Relaxed structures: Fm-3m Ar(111) on Fm-3m HfO2(111)

1 cell of Ar(111) on 1 of HfO2(111), with [01-1] along [10-1]; the film is strained by −2.7% and −2.7% in the plane and +2.4% along its normal. The learned potential PET-MAD placed the film on the substrate, for up to three pairs of terminations. DFT then relaxed up to 6 Å on each side of the interface, with the rest of the substrate held and the rest of the film rigid, and the same atoms of each slab alone.

The interface (Ar7Hf7O14), relaxed in r2SCAN+rVV10:
28
Lattice="3.5624 0 0 -1.7812 3.0851 0 0 0 56" pbc="T T F"
O 0.002 2.056 7.419
Hf 1.778 3.079 8.217
O 1.782 1.027 8.95
O 1.781 3.083 10.351
Hf 1.775 1.026 11.093
O 0 2.055 11.821
O 1.781 1.028 13.289
Hf 0 2.057 14.016
O 0 0 14.743
O 0 2.057 16.197
Hf 0 0 16.924
O 1.781 1.028 17.652
O 0 0 19.106
Hf 1.781 1.028 19.833
O 0 2.057 20.56
O 1.781 1.028 22.034
Hf 0 2.056 22.766
O 1.781 3.085 23.507
O -0.001 2.056 24.91
Hf 1.78 3.084 25.645
O 1.78 1.027 26.435
Ar 1.747 3.026 29.438
Ar 1.738 0.999 32.576
Ar 0.295 2.903 35.967
Ar 0.295 0.846 39.028
Ar 2.076 1.875 42.089
Ar 0.288 2.877 45.344
Ar 0.295 0.805 48.491

The strained slab of Fm-3m Ar(111) alone (Ar7), relaxed in r2SCAN+rVV10:
7
Lattice="3.5624 0 0 -1.7812 3.0851 0 0 0 33.6" pbc="T T F"
Ar 1.787 2.941 7.25
Ar 1.761 0.89 10.392
Ar 0.27 3.007 13.826
Ar 0.27 0.951 16.887
Ar 2.052 1.979 19.948
Ar 0.264 2.982 23.203
Ar 0.271 0.909 26.35
